Relaxed structures: Fd-3m LaNi2(111) on F-43m InSb(110)

5 cells of LaNi2(111) on 4 of InSb(110), with [1-21] along [1-10]; the film is strained by +3.6% and +1.5% in the plane and −2.7% along its normal. The learned potential PET-MAD placed the film on the substrate, for up to three pairs of terminations. DFT then relaxed up to 6 Å on each side of the interface, with the rest of the substrate held and the rest of the film rigid, and the same atoms of each slab alone.

The interface (40 In, 30 La, 60 Ni and 40 Sb atoms), relaxed in r2SCAN+rVV10:
170
Lattice="-9.2313 0 0 -4.6157 -13.055 0 0 0 48" pbc="T T F"
Sb -9.231 -7.957 6.929
Sb -4.616 -7.957 6.929
Sb -9.231 -1.43 6.929
Sb -4.616 -1.43 6.929
In -11.542 -9.321 7.746
In -6.926 -9.321 7.746
In -6.926 -2.793 7.746
In -2.311 -2.793 7.746
In -9.225 -6.583 9.43
In -4.609 -6.583 9.43
In -9.225 -0.055 9.43
In -4.609 -0.055 9.43
Sb -11.533 -11.472 9.524
Sb -6.917 -11.472 9.524
Sb -6.917 -4.945 9.524
Sb -2.302 -4.945 9.524
In -11.539 -9.791 11.798
In -6.923 -9.791 11.798
Sb -9.231 -8.159 11.798
Sb -4.616 -8.159 11.798
In -6.923 -3.264 11.798
In -2.308 -3.264 11.798
Sb -9.231 -1.632 11.798
Sb -4.616 -1.632 11.798
Sb -11.539 -11.423 14.106
Sb -6.923 -11.423 14.106
In -9.231 -6.528 14.106
In -4.616 -6.528 14.106
Sb -6.923 -4.896 14.106
Sb -2.308 -4.896 14.106
In -4.616 0 14.106
In 0 0 14.106
In -11.539 -9.791 16.414
In -6.923 -9.791 16.414
Sb -9.231 -8.159 16.414
Sb -4.616 -8.159 16.414
In -6.923 -3.264 16.414
In -2.308 -3.264 16.414
Sb -9.231 -1.632 16.414
Sb -4.616 -1.632 16.414
Sb -11.539 -11.423 18.722
Sb -6.923 -11.423 18.722
In -9.231 -6.528 18.722
In -4.616 -6.528 18.722
Sb -6.923 -4.896 18.722
Sb -2.308 -4.896 18.722
In -4.616 0 18.722
In 0 0 18.722
In -11.539 -9.791 21.029
In -6.923 -9.791 21.029
Sb -9.231 -8.159 21.029
Sb -4.616 -8.159 21.029
In -6.923 -3.264 21.029
In -2.308 -3.264 21.029
Sb -9.231 -1.632 21.029
Sb -4.616 -1.632 21.029
Sb -11.539 -11.423 23.337
Sb -6.923 -11.423 23.337
In -9.231 -6.528 23.337
In -4.616 -6.528 23.337
Sb -6.923 -4.896 23.337
Sb -2.308 -4.896 23.337
In -4.616 0 23.337
In 0 0 23.337
In -7.059 -9.488 25.288
In -6.861 -3.066 25.44
In -2.515 -3.049 25.473
Sb -9.253 -1.584 25.661
In -11.728 -10.021 25.837
Sb -9.491 -8.036 25.812
Sb -4.702 -1.304 25.813
Sb -4.634 -8.036 25.86
In -12.77 -12.5 27.235
Sb -6.563 -11.29 27.518
Sb -6.412 -4.943 27.558
Sb -2.253 -3.847 28.156
La -7.303 -8.06 28.278
La -9.326 -12.959 28.848
La -3.849 -6.532 28.786
La -8.491 -2.626 29.027
In -9.713 -5.806 29.2
Sb -9.919 -9.88 29.298
In -5.134 -3.191 29.454
La -3.972 -10.368 29.606
In -1.27 -0.1 29.551
Ni -7.659 -0.097 29.678
Ni -7.327 -10.398 29.778
Ni -7.268 -5.305 29.906
Ni -2.758 -2.178 29.89
Ni -11.164 -7.792 29.961
Ni -11.074 -11.764 31.395
Ni -6.086 -9.025 31.391
Ni -6.011 -6.633 31.352
Ni -6.456 -1.271 31.418
Ni -3.911 -7.831 31.468
Ni -8.921 -4.814 31.549
Ni -8.87 -10.506 31.579
Ni -11.042 -6.09 31.565
Ni -6.527 -3.74 31.613
Ni -1.818 -3.633 31.629
Ni -13.458 -12.833 31.673
Ni -6.34 -11.531 31.652
Ni -11.12 -9.368 31.657
Ni -4.268 -2.38 31.695
La -8.643 -7.686 31.753
Ni -1.821 -1.08 31.783
La -4.139 -5.069 32.618
La -8.672 -12.909 32.714
La -8.746 -2.402 32.874
La -4.109 -10.296 33.123
Ni -5.544 -7.695 33.523
Ni -10.242 -10.362 33.636
Ni -10.242 -5.03 33.605
Ni -5.705 -2.5 33.641
Ni -5.654 -12.85 33.694
La -7.246 -5.271 33.922
La -11.686 -12.953 33.99
La -7.313 -10.086 34.004
La -11.529 -7.618 33.966
La -2.612 -2.507 34.093
Ni -7.168 -12.905 35.596
Ni -9.468 -11.6 35.596
Ni -4.857 -11.6 35.592
Ni -11.783 -10.294 35.596
Ni -9.472 -8.989 35.592
Ni -4.852 -8.989 35.596
Ni -7.168 -7.683 35.596
Ni -9.468 -6.378 35.596
Ni -4.857 -6.378 35.592
Ni -2.552 -5.072 35.596
Ni -9.472 -3.767 35.592
Ni -4.852 -3.767 35.596
Ni -7.168 -2.461 35.596
Ni -9.468 -1.155 35.596
Ni -4.857 -1.156 35.592
La -11.781 -12.906 37.155
La -7.165 -10.295 37.155
La -11.781 -7.684 37.155
La -7.165 -5.073 37.155
La -2.549 -2.462 37.155
Ni -8.688 -12.908 37.617
Ni -4.072 -10.297 37.617
Ni -8.688 -7.686 37.617
Ni -4.072 -5.075 37.617
Ni -8.688 -2.464 37.617
La -5.602 -12.907 38.037
La -10.218 -10.296 38.037
La -5.602 -7.685 38.037
La -10.218 -5.074 38.037
La -5.602 -2.463 38.037
Ni -10.175 -12.904 39.643
Ni -12.542 -11.572 39.643
Ni -7.927 -11.621 39.642
Ni -5.559 -10.293 39.643
Ni -7.926 -8.961 39.643
Ni -3.311 -9.01 39.642
Ni -10.175 -7.682 39.643
Ni -7.927 -6.399 39.642
Ni -3.31 -6.351 39.643
Ni -5.559 -5.071 39.643
Ni -3.311 -3.788 39.642
Ni -7.926 -3.739 39.643
Ni -0.943 -2.46 39.643
Ni -7.927 -1.177 39.642
Ni -3.311 -1.129 39.643
La -5.63 -12.888 41.112
La -10.246 -10.277 41.112
La -5.63 -7.666 41.112
La -10.246 -5.055 41.112
La -5.63 -2.444 41.112

The strained slab of Fd-3m LaNi2(111) alone (30 La and 60 Ni atoms), relaxed in r2SCAN+rVV10:
90
Lattice="-9.2313 0 0 -4.6157 -13.055 0 0 0 25.6" pbc="T T F"
La -4.999 -7.022 6.861
La -5.602 -2.826 6.923
La -9.411 -2.23 7.118
La -8.395 -12.518 7.176
La -3.86 -10.885 7.257
Ni -2.909 -2.11 7.377
Ni -7.232 -0.334 7.38
Ni -11.895 -7.754 7.452
Ni -7.082 -5.009 7.463
Ni -7.312 -10.099 7.721
La -8.913 -7.488 7.859
Ni -9.218 -10.4 8.937
Ni -11.034 -6.031 8.904
Ni -11.307 -9.347 9.01
Ni -6.002 -8.832 9.014
Ni -8.902 -4.786 8.974
Ni -1.855 -3.566 9.03
Ni -13.448 -13.011 9.131
Ni -11.156 -11.79 9.084
Ni -6.196 -11.606 9.109
Ni -6.312 -6.455 9.155
Ni -1.862 -0.984 9.165
Ni -3.961 -7.678 9.335
Ni -6.476 -3.719 9.342
Ni -4.181 -2.273 9.322
Ni -6.356 -1.23 9.297
La -4.098 -5.029 10.274
La -8.6 -12.713 10.637
La -8.752 -2.47 10.569
La -4.199 -10.291 10.745
Ni -10.377 -10.356 11.113
La -7.582 -9.542 11.142
Ni -10.284 -4.963 11.07
Ni -5.654 -12.871 11.186
Ni -5.505 -7.633 11.204
La -11.215 -7.595 11.33
Ni -5.655 -2.483 11.26
La -7.415 -5.458 11.434
La -11.752 -12.946 11.611
La -2.598 -2.466 11.633
Ni -4.858 -11.582 13.149
Ni -9.474 -8.971 13.149
Ni -4.858 -6.36 13.149
Ni -9.474 -3.749 13.149
Ni -4.858 -1.138 13.149
Ni -7.17 -12.887 13.152
Ni -9.47 -11.582 13.152
Ni -11.785 -10.276 13.152
Ni -4.854 -8.97 13.152
Ni -7.17 -7.665 13.152
Ni -9.47 -6.359 13.152
Ni -2.554 -5.054 13.152
Ni -4.854 -3.749 13.152
Ni -7.17 -2.443 13.152
Ni -9.47 -1.137 13.152
La -11.783 -12.888 14.711
La -7.167 -10.277 14.711
La -11.783 -7.666 14.711
La -7.167 -5.055 14.711
La -2.551 -2.444 14.711
Ni -8.69 -12.89 15.173
Ni -4.074 -10.279 15.173
Ni -8.69 -7.668 15.173
Ni -4.074 -5.057 15.173
Ni -8.69 -2.446 15.173
La -5.604 -12.889 15.593
La -10.22 -10.278 15.593
La -5.604 -7.667 15.593
La -10.22 -5.056 15.593
La -5.604 -2.445 15.593
Ni -10.177 -12.886 17.2
Ni -12.544 -11.555 17.199
Ni -7.929 -11.603 17.199
Ni -5.561 -10.275 17.2
Ni -3.313 -8.992 17.199
Ni -7.928 -8.944 17.199
Ni -10.177 -7.664 17.2
Ni -7.929 -6.381 17.199
Ni -3.312 -6.332 17.199
Ni -5.561 -5.053 17.2
Ni -3.313 -3.77 17.199
Ni -7.928 -3.721 17.199
Ni -0.945 -2.442 17.2
Ni -7.929 -1.159 17.199
Ni -3.312 -1.111 17.199
La -5.632 -12.87 18.668
La -10.248 -10.259 18.668
La -5.632 -7.648 18.668
La -10.248 -5.037 18.668
La -5.632 -2.426 18.668

The interface (40 In, 30 La, 60 Ni and 40 Sb atoms), relaxed in r2SCAN+rVV10:
170
Lattice="-9.2313 0 0 -4.6157 -13.055 0 0 0 48" pbc="T T F"
Sb -9.231 -7.957 7.194
Sb -4.616 -7.957 7.194
Sb -9.231 -1.43 7.194
Sb -4.616 -1.43 7.194
In -11.542 -9.321 8.011
In -6.926 -9.321 8.011
In -6.926 -2.793 8.011
In -2.311 -2.793 8.011
In -9.225 -6.583 9.695
In -4.609 -6.583 9.695
In -9.225 -0.055 9.695
In -4.609 -0.055 9.695
Sb -11.533 -11.472 9.789
Sb -6.917 -11.472 9.789
Sb -6.917 -4.945 9.789
Sb -2.302 -4.945 9.789
In -11.539 -9.791 12.063
In -6.923 -9.791 12.063
Sb -9.231 -8.159 12.063
Sb -4.616 -8.159 12.063
In -6.923 -3.264 12.063
In -2.308 -3.264 12.063
Sb -9.231 -1.632 12.063
Sb -4.616 -1.632 12.063
Sb -11.539 -11.423 14.371
Sb -6.923 -11.423 14.371
In -9.231 -6.528 14.371
In -4.616 -6.528 14.371
Sb -6.923 -4.896 14.371
Sb -2.308 -4.896 14.371
In -4.616 0 14.371
In 0 0 14.371
In -11.539 -9.791 16.679
In -6.923 -9.791 16.679
Sb -9.231 -8.159 16.679
Sb -4.616 -8.159 16.679
In -6.923 -3.264 16.679
In -2.308 -3.264 16.679
Sb -9.231 -1.632 16.679
Sb -4.616 -1.632 16.679
Sb -11.539 -11.423 18.987
Sb -6.923 -11.423 18.987
In -9.231 -6.528 18.987
In -4.616 -6.528 18.987
Sb -6.923 -4.896 18.987
Sb -2.308 -4.896 18.987
In -4.616 0 18.987
In 0 0 18.987
In -11.539 -9.791 21.295
In -6.923 -9.791 21.295
Sb -9.231 -8.159 21.295
Sb -4.616 -8.159 21.295
In -6.923 -3.264 21.295
In -2.308 -3.264 21.295
Sb -9.231 -1.632 21.295
Sb -4.616 -1.632 21.295
Sb -11.539 -11.423 23.602
Sb -6.923 -11.423 23.602
In -9.231 -6.528 23.602
In -4.616 -6.528 23.602
Sb -6.923 -4.896 23.602
Sb -2.308 -4.896 23.602
In -4.616 0 23.602
In 0 0 23.602
Sb -8.866 -1.814 25.735
Sb -5.167 -8.178 25.846
In -11.86 -9.872 26.017
In -6.455 -3.395 26.004
Sb -4.21 -1.604 26.048
In -7.391 -10.126 26.139
In -1.894 -3.51 26.149
Sb -9.718 -7.772 26.164
In -4.662 -12.191 26.645
In -3.145 -6.329 26.647
La -9.455 -9.913 28.703
La -4.614 -9.781 28.705
In -6.989 -7.359 28.749
In -4.71 -0.513 28.736
Sb -7.065 -4.322 28.757
La -3.915 -3.636 28.782
Sb -6.852 -12.075 28.949
La -9.937 -5.741 28.851
Sb -11.873 -12.336 29.006
La -9.423 -1.792 29.077
Sb -3.721 -6.896 29.598
Ni -2.879 -0.6 30.842
Ni -5.336 -1.935 30.905
Ni -5.256 -12.361 31.006
Ni -7.885 -8.402 31.02
Ni -5.686 -7.412 31.008
Ni -7.731 -5.846 31.026
Ni -2.642 -5.313 31.036
Ni -7.532 -3.129 30.987
Ni -12.16 -11.036 31.104
Ni -7.65 -10.963 31.057
Ni -12.144 -8.678 31.079
Ni -9.782 -4.21 31.074
Ni -2.72 -2.977 31.055
Ni -7.573 -0.7 31.07
Ni -9.96 -9.73 31.23
La -5.343 -4.635 31.993
La -9.79 -12.447 32.061
La -5.457 -9.829 32.342
La -9.929 -7.084 32.353
La -0.687 -1.797 32.565
Ni -6.844 -12.393 33.037
Ni -6.807 -1.94 33.042
Ni -11.508 -9.768 33.124
Ni -6.887 -7.147 33.07
Ni -2.181 -4.453 33.133
La -3.811 -7.15 33.442
La -12.835 -12.295 33.535
La -8.271 -4.494 33.545
La -3.875 -1.991 33.508
La -8.447 -9.762 33.6
Ni -8.366 -12.346 35.074
Ni -10.666 -11.041 35.074
Ni -6.055 -11.042 35.07
Ni -3.751 -9.735 35.074
Ni -10.671 -8.431 35.07
Ni -6.051 -8.43 35.074
Ni -8.366 -7.124 35.074
Ni -10.666 -5.819 35.074
Ni -6.055 -5.82 35.07
Ni -3.751 -4.513 35.074
Ni -6.051 -3.208 35.074
Ni -1.439 -3.209 35.07
Ni -8.366 -1.902 35.074
Ni -6.055 -0.598 35.07
Ni -1.435 -0.597 35.074
La -12.995 -12.349 36.645
La -8.379 -9.738 36.645
La -3.763 -7.127 36.645
La -8.379 -4.516 36.645
La -3.763 -1.905 36.645
Ni -9.901 -12.349 37.048
Ni -5.286 -9.738 37.048
Ni -9.901 -7.127 37.048
Ni -5.286 -4.516 37.048
Ni -9.901 -1.905 37.048
La -6.829 -12.35 37.617
La -11.444 -9.739 37.617
La -6.829 -7.128 37.617
La -2.213 -4.517 37.617
La -6.829 -1.906 37.617
Ni -11.312 -12.34 39.098
Ni -9.206 -11.103 39.098
Ni -4.582 -10.974 39.1
Ni -6.696 -9.729 39.098
Ni -4.591 -8.492 39.098
Ni -9.198 -8.363 39.1
Ni -11.312 -7.118 39.098
Ni -9.206 -5.881 39.098
Ni -4.582 -5.752 39.1
Ni -6.696 -4.507 39.098
Ni -4.591 -3.27 39.098
Ni -9.198 -3.141 39.1
Ni -2.08 -1.896 39.098
Ni -9.206 -0.659 39.098
Ni -4.582 -0.53 39.1
Ni -12.908 -12.352 40.766
Ni -8.293 -9.741 40.766
Ni -3.677 -7.13 40.766
Ni -8.293 -4.519 40.766
Ni -3.677 -1.908 40.766
La -6.999 -12.285 40.857
La -11.614 -9.674 40.857
La -6.999 -7.063 40.857
La -2.383 -4.452 40.857
La -6.999 -1.841 40.857

The strained slab of Fd-3m LaNi2(111) alone (30 La and 60 Ni atoms), relaxed in r2SCAN+rVV10:
90
Lattice="-9.2313 0 0 -4.6157 -13.055 0 0 0 25.6" pbc="T T F"
La -8.572 -9.127 7.047
La -10.828 -5.803 6.991
La -6.121 -4.766 7.16
La -0.875 -1.502 7.159
La -4.379 -9.558 7.259
La -10.018 -12.871 7.592
Ni -10.732 -9.713 8.434
Ni -7.104 -11.094 8.586
Ni -3.011 -7.962 8.689
Ni -7.712 -6.005 8.732
Ni -7.745 -3.322 8.728
Ni -5.434 -2.145 8.701
Ni -7.686 -0.885 8.701
Ni -5.191 -12.512 8.76
Ni -12.274 -11.432 8.751
Ni -7.058 -8.46 8.828
Ni -5.246 -6.874 8.778
Ni -3.122 -5.518 8.828
Ni -9.986 -4.365 8.789
Ni -2.977 -3.057 8.772
Ni -2.899 -0.489 8.752
La -9.768 -7.284 10.162
La -5.24 -4.416 10.354
La -0.725 -1.892 10.431
La -5.327 -9.847 10.498
La -8.872 -10.585 10.65
Ni -11.556 -9.629 10.737
Ni -6.694 -12.376 10.802
Ni -6.801 -7.109 10.835
Ni -2.199 -4.448 10.838
Ni -6.861 -2.025 10.759
La -3.982 -1.473 11.124
La -12.422 -12.415 11.166
La -3.681 -7.069 11.301
La -8.359 -4.592 11.281
Ni -8.33 -12.336 12.818
Ni -10.63 -11.03 12.818
Ni -6.019 -11.031 12.814
Ni -3.714 -9.725 12.818
Ni -10.634 -8.42 12.814
Ni -6.014 -8.419 12.818
Ni -8.33 -7.114 12.818
Ni -10.63 -5.809 12.818
Ni -6.019 -5.809 12.814
Ni -3.714 -4.503 12.818
Ni -6.014 -3.197 12.818
Ni -1.403 -3.198 12.814
Ni -8.33 -1.892 12.818
Ni -6.019 -0.587 12.814
Ni -1.399 -0.587 12.818
La -12.958 -12.338 14.389
La -8.342 -9.727 14.389
La -3.727 -7.116 14.389
La -8.342 -4.505 14.389
La -3.727 -1.894 14.389
Ni -9.865 -12.338 14.792
Ni -5.249 -9.727 14.792
Ni -9.865 -7.116 14.792
Ni -5.249 -4.505 14.792
Ni -9.865 -1.894 14.792
La -6.792 -12.34 15.361
La -11.408 -9.729 15.361
La -6.792 -7.118 15.361
La -2.176 -4.507 15.361
La -6.792 -1.896 15.361
Ni -11.275 -12.329 16.842
Ni -9.17 -11.092 16.842
Ni -4.546 -10.964 16.844
Ni -6.66 -9.719 16.842
Ni -4.554 -8.481 16.842
Ni -9.161 -8.353 16.844
Ni -11.275 -7.107 16.842
Ni -9.17 -5.87 16.842
Ni -4.546 -5.742 16.844
Ni -6.66 -4.496 16.842
Ni -4.554 -3.259 16.842
Ni -9.161 -3.131 16.844
Ni -2.044 -1.885 16.842
Ni -9.17 -0.648 16.842
Ni -4.546 -0.52 16.844
Ni -12.872 -12.341 18.51
Ni -8.256 -9.73 18.51
Ni -3.64 -7.119 18.51
Ni -8.256 -4.508 18.51
Ni -3.64 -1.897 18.51
La -6.962 -12.274 18.601
La -11.578 -9.663 18.601
La -6.962 -7.052 18.601
La -2.347 -4.441 18.601
La -6.962 -1.83 18.601
